YGaCu2Te4 (P2/m)

This crystal was derived from YScCu2Te4 (P2/m; itself a constructed crystal) by replacing Sc by Ga.

We optimised the atoms and lattice with plane-wave r2SCAN, keeping the symmetry. For comparison we relaxed it with PBEsol, the machine-learned potential PET-OMat-S and the hybrid HSE06.

Computing times, on virtual CPUs of a shared AMD EPYC server
Method | k-points | One run
r2SCAN | 6×9×6 | 3 min on 1 CPU
PBEsol | 6×9×6 | 1.7 min on 1 CPU
r2SCAN+D3(BJ)-ATM | 6×9×6 | 65 s on 2 CPUs
HSE06 | 6×9×6 | 52 s on 12 CPUs
PET-OMat-S | n/a | under 1 s on 1 CPU
One run is the wall time to compute the 8-atom cell from scratch, at fixed geometry with those k-points, plus any analysis of its bands, orbitals and charges, which differs between methods.

A machine-learned potential finds that this structure, once disturbed, distorts and gains at least 19 meV per atom.

The crystal is monoclinic (P2/m). Its primitive cell in POSCAR format:
YGaCu2Te4
1.0
6.9826 0 -0.1416
0 4.2357 0
-0.4706 0 7.3989
Ga Cu Y Te
1 2 1 4
Direct
0 0.5 0.5
0.4069 0 0.3433
0.5931 0 0.6567
0 0 0
0.23 0 0.6582
0.77 0 0.3418
0.2564 0.5 0.1912
0.7436 0.5 0.8088

Y has 6 Te at 3.05 to 3.11 Å; Ga has 6 Te at 2.85 to 3.02 Å.

Property | r2SCAN | PBEsol | PET-OMat-S | HSE06
Formation energy (eV/atom) | −0.551 | −0.428 | −0.455 | −0.618
Volume per atom (Å³) | 27.32 | 26.16 | 27.42 | 27.54
Bulk modulus (GPa) | n/a | 43 | n/a | n/a
Shear modulus (GPa) | n/a | 15 | n/a | n/a
Debye temperature from elasticity (K) | n/a | 174 | n/a | n/a
Highest TO phonon at Γ (cm⁻¹) | 187 | 191 | 173 | n/a

It has no band gap in r2SCAN.

At 0 K, r2SCAN finds it unstable, with imaginary vibration at the zone centre (down to 50i cm⁻¹).